Relaxed structures from a DFT study of SiC (F-43m); in shear on (111) along [1-10]

They can include metastable forms, forms that only their symmetry keeps from distorting, and reference structures, such as a clean host or a free molecule. Many lattices were held, and may come from another functional.

The crystal (1 C and 1 Si atoms), relaxed in r2SCAN with its shear strain held at 1.4% and its other strains free:
2
Lattice="-1.5075 -0.8902 2.5144 1.5714 -0.8902 2.5144 0.0417 1.7769 2.5144" pbc="T T T"
C 0.027 -0.001 1.886
Si 1.57 -0.89 2.514

The crystal (1 C and 1 Si atoms), relaxed in r2SCAN with its shear strain held at 3.5% and its other strains free:
2
Lattice="-1.4586 -0.8942 2.5148 1.6184 -0.8942 2.5148 0.1042 1.7736 2.5148" pbc="T T T"
C 0.068 -0.004 1.886
Si 1.616 -0.894 2.515

The crystal (1 C and 1 Si atoms), relaxed in r2SCAN with its shear strain held at 7% and its other strains free:
2
Lattice="-1.3755 -0.9097 2.516 1.6945 -0.9097 2.516 0.209 1.7612 2.516" pbc="T T T"
C 0.137 -0.014 1.886
Si 1.69 -0.91 2.517

The crystal (1 C and 1 Si atoms), relaxed in r2SCAN with its shear strain held at 10.5% and its other strains free:
2
Lattice="-1.2903 -0.9345 2.518 1.7684 -0.9345 2.518 0.3139 1.7412 2.518" pbc="T T T"
C 0.205 -0.031 1.886
Si 1.761 -0.935 2.521

The crystal (1 C and 1 Si atoms), relaxed in r2SCAN with its shear strain held at 14% and its other strains free:
2
Lattice="-1.2039 -0.9693 2.5196 1.8399 -0.9693 2.5196 0.4201 1.7128 2.5196" pbc="T T T"
C 0.274 -0.055 1.885
Si 1.83 -0.97 2.524

The crystal (1 C and 1 Si atoms), relaxed in r2SCAN with its shear strain held at 17.5% and its other strains free:
2
Lattice="-1.1169 -1.0084 2.5202 1.9102 -1.0084 2.5202 0.5267 1.6801 2.5202" pbc="T T T"
C 0.342 -0.083 1.884
Si 1.898 -1.01 2.527

The crystal (1 C and 1 Si atoms), relaxed in r2SCAN with its shear strain held at 21% and its other strains free:
2
Lattice="-1.0286 -1.0533 2.5196 1.9801 -1.0533 2.5196 0.6326 1.6423 2.5196" pbc="T T T"
C 0.41 -0.114 1.881
Si 1.966 -1.055 2.528

The crystal (1 C and 1 Si atoms), relaxed in r2SCAN with its shear strain held at 24.5% and its other strains free:
2
Lattice="-0.939 -1.0991 2.518 2.0504 -1.0991 2.518 0.7366 1.602 2.518" pbc="T T T"
C 0.479 -0.147 1.877
Si 2.033 -1.101 2.53

The crystal (1 C and 1 Si atoms), relaxed in r2SCAN with its shear strain held at 28% and its other strains free:
2
Lattice="-0.8469 -1.1473 2.5157 2.1229 -1.1473 2.5157 0.836 1.559 2.5157" pbc="T T T"
C 0.55 -0.181 1.871
Si 2.101 -1.15 2.531

The crystal (1 C and 1 Si atoms), relaxed in r2SCAN with its shear strain held at 31.5% and its other strains free:
2
Lattice="-0.7527 -1.1891 2.5137 2.1978 -1.1891 2.5137 0.9309 1.5187 2.5137" pbc="T T T"
C 0.622 -0.213 1.864
Si 2.17 -1.191 2.535

The crystal (1 C and 1 Si atoms), relaxed in r2SCAN with its shear strain held at 38.5% and its other strains free:
2
Lattice="-0.5526 -1.2664 2.5058 2.3566 -1.2664 2.5058 1.1001 1.4457 2.5058" pbc="T T T"
C 0.774 -0.27 1.843
Si 2.309 -1.268 2.542

The crystal (1 C and 1 Si atoms), relaxed in r2SCAN with its shear strain held at 42% and its other strains free:
2
Lattice="-0.4442 -1.2913 2.4981 2.4412 -1.2913 2.4981 1.171 1.4214 2.4981" pbc="T T T"
C 0.856 -0.288 1.826
Si 2.377 -1.293 2.546

The crystal (1 C and 1 Si atoms), relaxed in r2SCAN with its shear strain held at 35% and its other strains free:
2
Lattice="-0.654 -1.2309 2.5105 2.276 -1.2309 2.5105 1.0179 1.4796 2.5105" pbc="T T T"
C 0.697 -0.244 1.855
Si 2.239 -1.233 2.539

The crystal (1 C and 1 Si atoms), relaxed in PBEsol with its shear strain held at 1.4% and its other strains free:
2
Lattice="-1.5091 -0.8909 2.5169 1.5728 -0.8909 2.5169 0.042 1.7787 2.5169" pbc="T T T"
C 0.028 -0.001 1.888
Si 1.572 -0.891 2.517

The crystal (1 C and 1 Si atoms), relaxed in PBEsol with its shear strain held at 3.5% and its other strains free:
2
Lattice="-1.4604 -0.8956 2.5172 1.6196 -0.8956 2.5172 0.1051 1.7748 2.5172" pbc="T T T"
C 0.069 -0.004 1.888
Si 1.617 -0.896 2.518

The crystal (1 C and 1 Si atoms), relaxed in PBEsol with its shear strain held at 7% and its other strains free:
2
Lattice="-1.3773 -0.9118 2.5183 1.6952 -0.9118 2.5183 0.2106 1.762 2.5183" pbc="T T T"
C 0.138 -0.015 1.887
Si 1.69 -0.912 2.52

The crystal (1 C and 1 Si atoms), relaxed in PBEsol with its shear strain held at 10.5% and its other strains free:
2
Lattice="-1.2925 -0.9383 2.5195 1.7683 -0.9383 2.5195 0.317 1.7405 2.5195" pbc="T T T"
C 0.206 -0.034 1.887
Si 1.76 -0.939 2.522

The crystal (1 C and 1 Si atoms), relaxed in PBEsol with its shear strain held at 14% and its other strains free:
2
Lattice="-1.2063 -0.9731 2.5202 1.8394 -0.9731 2.5202 0.424 1.7118 2.5202" pbc="T T T"
C 0.275 -0.058 1.885
Si 1.829 -0.974 2.525

The crystal (1 C and 1 Si atoms), relaxed in PBEsol with its shear strain held at 17.5% and its other strains free:
2
Lattice="-1.1188 -1.0152 2.5198 1.909 -1.0152 2.5198 0.5312 1.6767 2.5198" pbc="T T T"
C 0.344 -0.087 1.883
Si 1.895 -1.016 2.527

The crystal (1 C and 1 Si atoms), relaxed in PBEsol with its shear strain held at 21% and its other strains free:
2
Lattice="-1.0299 -1.0641 2.5185 1.9771 -1.0641 2.5185 0.6384 1.6352 2.5185" pbc="T T T"
C 0.413 -0.122 1.879
Si 1.96 -1.066 2.529

The crystal (1 C and 1 Si atoms), relaxed in PBEsol with its shear strain held at 24.5% and its other strains free:
2
Lattice="-0.9396 -1.1124 2.515 2.0476 -1.1124 2.515 0.7419 1.5917 2.515" pbc="T T T"
C 0.484 -0.157 1.872
Si 2.027 -1.114 2.529

The crystal (1 C and 1 Si atoms), relaxed in PBEsol with its shear strain held at 28% and its other strains free:
2
Lattice="-0.8471 -1.1615 2.5111 2.1201 -1.1615 2.5111 0.8412 1.5462 2.5111" pbc="T T T"
C 0.555 -0.193 1.864
Si 2.094 -1.163 2.531

The crystal (1 C and 1 Si atoms), relaxed in PBEsol with its shear strain held at 31.5% and its other strains free:
2
Lattice="-0.7521 -1.2082 2.5066 2.1951 -1.2082 2.5066 0.9354 1.5011 2.5066" pbc="T T T"
C 0.628 -0.229 1.853
Si 2.162 -1.208 2.533

The crystal (1 C and 1 Si atoms), relaxed in PBEsol with its shear strain held at 38.5% and its other strains free:
2
Lattice="-0.5491 -1.2868 2.492 2.354 -1.2868 2.492 1.1021 1.4233 2.492" pbc="T T T"
C 0.782 -0.289 1.82
Si 2.298 -1.286 2.541

The crystal (1 C and 1 Si atoms), relaxed in PBEsol with its shear strain held at 35% and its other strains free:
2
Lattice="-0.6525 -1.2507 2.5003 2.2732 -1.2507 2.5003 1.0221 1.4595 2.5003" pbc="T T T"
C 0.704 -0.261 1.839
Si 2.23 -1.25 2.537

The crystal (1 C and 1 Si atoms), relaxed in RPBE with its shear strain held at 1.4% and its other strains free:
2
Lattice="-1.5226 -0.8989 2.5397 1.5873 -0.8989 2.5397 0.042 1.7949 2.5397" pbc="T T T"
C 0.028 -0.001 1.905
Si 1.586 -0.899 2.54

The crystal (1 C and 1 Si atoms), relaxed in RPBE with its shear strain held at 3.5% and its other strains free:
2
Lattice="-1.4732 -0.9033 2.5401 1.6348 -0.9033 2.5401 0.1051 1.7911 2.5401" pbc="T T T"
C 0.069 -0.004 1.905
Si 1.632 -0.903 2.54

The crystal (1 C and 1 Si atoms), relaxed in RPBE with its shear strain held at 7% and its other strains free:
2
Lattice="-1.389 -0.9187 2.5413 1.7118 -0.9187 2.5413 0.2105 1.7789 2.5413" pbc="T T T"
C 0.138 -0.014 1.905
Si 1.707 -0.919 2.542

The crystal (1 C and 1 Si atoms), relaxed in RPBE with its shear strain held at 10.5% and its other strains free:
2
Lattice="-1.3031 -0.9438 2.5429 1.7864 -0.9438 2.5429 0.3167 1.7585 2.5429" pbc="T T T"
C 0.208 -0.032 1.905
Si 1.779 -0.944 2.545

The crystal (1 C and 1 Si atoms), relaxed in RPBE with its shear strain held at 14% and its other strains free:
2
Lattice="-1.2152 -0.9779 2.5448 1.8584 -0.9779 2.5448 0.4235 1.7312 2.5448" pbc="T T T"
C 0.277 -0.055 1.904
Si 1.848 -0.979 2.549

The crystal (1 C and 1 Si atoms), relaxed in RPBE with its shear strain held at 17.5% and its other strains free:
2
Lattice="-1.1274 -1.0183 2.5454 1.9297 -1.0183 2.5454 0.531 1.6968 2.5454" pbc="T T T"
C 0.346 -0.084 1.903
Si 1.917 -1.02 2.552

The crystal (1 C and 1 Si atoms), relaxed in RPBE with its shear strain held at 21% and its other strains free:
2
Lattice="-1.0374 -1.0641 2.5447 1.9996 -1.0641 2.5447 0.6378 1.6579 2.5447" pbc="T T T"
C 0.415 -0.116 1.899
Si 1.984 -1.066 2.554

The crystal (1 C and 1 Si atoms), relaxed in RPBE with its shear strain held at 24.5% and its other strains free:
2
Lattice="-0.9469 -1.1112 2.5419 2.071 -1.1112 2.5419 0.7425 1.6159 2.5419" pbc="T T T"
C 0.486 -0.149 1.894
Si 2.052 -1.113 2.554

The crystal (1 C and 1 Si atoms), relaxed in RPBE with its shear strain held at 28% and its other strains free:
2
Lattice="-0.8529 -1.1569 2.5394 2.145 -1.1569 2.5394 0.8412 1.5734 2.5394" pbc="T T T"
C 0.558 -0.183 1.887
Si 2.12 -1.159 2.557

The crystal (1 C and 1 Si atoms), relaxed in RPBE with its shear strain held at 31.5% and its other strains free:
2
Lattice="-0.7562 -1.2046 2.5365 2.2208 -1.2046 2.5365 0.9353 1.5282 2.5365" pbc="T T T"
C 0.632 -0.219 1.878
Si 2.189 -1.206 2.56

The crystal (1 C and 1 Si atoms), relaxed in RPBE with its shear strain held at 38.5% and its other strains free:
2
Lattice="-0.5553 -1.2831 2.5245 2.3795 -1.2831 2.5245 1.1091 1.4519 2.5245" pbc="T T T"
C 0.785 -0.278 1.852
Si 2.328 -1.284 2.565

The crystal (1 C and 1 Si atoms), relaxed in RPBE with its shear strain held at 42% and its other strains free:
2
Lattice="-0.446 -1.3106 2.5159 2.4647 -1.3106 2.5159 1.1812 1.4257 2.5159" pbc="T T T"
C 0.868 -0.298 1.834
Si 2.396 -1.311 2.569

The crystal (1 C and 1 Si atoms), relaxed in RPBE with its shear strain held at 35% and its other strains free:
2
Lattice="-0.6574 -1.2466 2.5309 2.2982 -1.2466 2.5309 1.0258 1.488 2.5309" pbc="T T T"
C 0.707 -0.25 1.867
Si 2.258 -1.247 2.562
